Relaxed structures: R-3c TeO3(10-11) on R-3m Ba2PCl(10-14)

2 cells of TeO3(10-11) on 1 of Ba2PCl(10-14), with [1-210] along [1-210]; the film is strained by +0.4% and −4.9% in the plane and +1.7% along its normal. The learned potential PET-MAD placed the film on the substrate, for up to three pairs of terminations. DFT then relaxed up to 6 Å on each side of the interface, with the rest of the substrate held and the rest of the film rigid, and the same atoms of each slab alone.

The strained slab of R-3c TeO3(10-11) alone (54 O and 18 Te atoms), relaxed in r2SCAN+rVV10:
72
Lattice="4.6446 0 0 0 9.1735 0 0 0 33.6" pbc="T T F"
O 1.908 7.962 7.152
O 3.712 4.153 7.317
O 0.485 0.982 8.345
Te 1.796 8.963 8.622
Te 4.464 4.221 8.908
O 1.453 3.368 9.127
O 3.461 7.851 9.17
O 0.426 5.844 9.551
O 2.828 1.167 9.736
O 1.233 8.178 10.349
O 3.656 3.599 10.462
Te 4.284 7.271 10.735
Te 2.075 2.505 10.806
O 0.517 1.515 11.226
O 2.85 6.081 11.18
O 1.345 4.018 11.749
O 3.595 8.641 11.874
O 0.486 6.502 12.325
O 2.834 1.95 12.451
Te 2.018 5.497 12.809
Te 4.359 0.895 12.857
O 3.544 4.447 13.275
O 1.233 9.019 13.27
O 0.41 2.341 13.869
O 2.732 6.928 13.869
O 3.553 0.276 14.462
O 1.231 4.862 14.462
Te 4.36 3.815 14.893
Te 2.037 8.402 14.893
O 2.844 2.767 15.322
O 0.522 7.354 15.322
O 1.341 0.7 15.918
O 3.663 5.287 15.918
O 0.518 3.22 16.507
O 2.841 7.807 16.507
Te 2.037 2.177 16.937
Te 4.359 6.763 16.937
O 3.55 1.127 17.369
O 1.228 5.714 17.369
O 2.732 3.651 17.959
O 0.41 8.238 17.959
O 1.231 1.585 18.552
O 3.553 6.172 18.552
Te 4.36 0.538 18.983
Te 2.037 5.125 18.983
O 0.522 4.076 19.413
O 2.844 8.663 19.413
O 3.663 2.009 20.008
O 1.341 6.596 20.008
O 2.832 4.503 20.643
O 0.518 9.088 20.646
Te 4.375 3.456 21.034
Te 2.048 8.029 21.024
O 1.284 2.41 21.466
O 3.58 6.97 21.486
O 2.848 0.273 22.075
O 0.455 4.895 22.137
O 3.605 2.83 22.713
O 1.274 7.413 22.723
Te 2.1 1.718 23.048
Te 4.366 6.383 23.114
O 0.53 0.701 23.462
O 2.813 5.297 23.541
O 1.307 3.123 24.157
O 3.635 7.763 24.259
O 2.821 1.12 24.744
O 0.455 5.651 24.824
Te 1.991 4.591 25.097
Te 4.485 0.126 25.155
O 4.339 2.979 26.238
O 1.005 8.343 26.158
O 0.184 1.806 26.487
